Relaxed crystal structures

Pb5Ti2O9 (Imm2), relaxed in r2SCAN+rVV10:
{"group": "Imm2", "cell": {"a": 3.812, "b": 32.469, "c": 4.22}, "sites": [["Pb", "2b", 0, 0.5, 0], ["Pb", "4d", 0, 0.6186, 0.9669], ["Pb", "4d", 0, 0.2139, -0.2263], ["Ti", "4d", 0, 0.0613, 0.0409], ["O", "2a", 0, 0, 0.1295], ["O", "4d", 0, 0.0618, 0.6198], ["O", "4d", 0, 0.5602, 0.6398], ["O", "4d", 0, 0.1186, 0.1326], ["O", "4d", 0, 0.2465, 0.2666]]}

Pb2ThO4 (P4/nmm), relaxed in r2SCAN+rVV10:
{"group": "P4/nmm", "origin": 1, "cell": {"a": 3.977, "c": 15.537}, "sites": [["Th", "2c", 0, 0.5, 0.0895], ["Pb", "2c", 0, 0.5, 0.7453], ["Pb", "2c", 0, 0.5, 0.4237], ["O", "2a", 0, 0, 0], ["O", "4f", 0, 0, 0.1786], ["O", "2b", 0, 0, 0.5]]}

Pb2ZrO4 (I4/mmm), relaxed in r2SCAN+rVV10:
{"group": "I4/mmm", "cell": {"a": 3.742, "c": 15.864}, "sites": [["Pb", "4e", 0, 0, 0.3412], ["Zr", "2a", 0, 0, 0], ["O", "8g", 0, 0.5, 0.0784]]}

Pb2PuO4 (P4/nmm), relaxed in r2SCAN+rVV10:
{"group": "P4/nmm", "origin": 1, "cell": {"a": 3.887, "c": 15.636}, "sites": [["Pu", "2c", 0, 0.5, 0.0849], ["Pb", "2c", 0, 0.5, 0.7524], ["Pb", "2c", 0, 0.5, 0.422], ["O", "2a", 0, 0, 0], ["O", "4f", 0, 0, 0.1699], ["O", "2b", 0, 0, 0.5]]}

PbBeO2 (Pca21), relaxed in r2SCAN+rVV10:
{"group": "Pca2_1", "cell": {"a": 5.351, "b": 9.505, "c": 4.656}, "sites": [["Pb", "4a", 0.9956, 0.1448, 0.25], ["O", "4a", 0.0869, 0.9162, 0.2494], ["Be", "4a", 0.1244, 0.4987, 0.2027], ["O", "4a", 0.1258, 0.5015, 0.5353]]}

Pb2ThO4 (P4/nmm), relaxed in r2SCAN:
{"group": "P4/nmm", "origin": 1, "cell": {"a": 3.987, "c": 16.207}, "sites": [["Th", "2c", 0, 0.5, 0.0861], ["Pb", "2c", 0, 0.5, 0.7552], ["Pb", "2c", 0, 0.5, 0.4267], ["O", "2a", 0, 0, 0], ["O", "4f", 0, 0, 0.1716], ["O", "2b", 0, 0, 0.5]]}
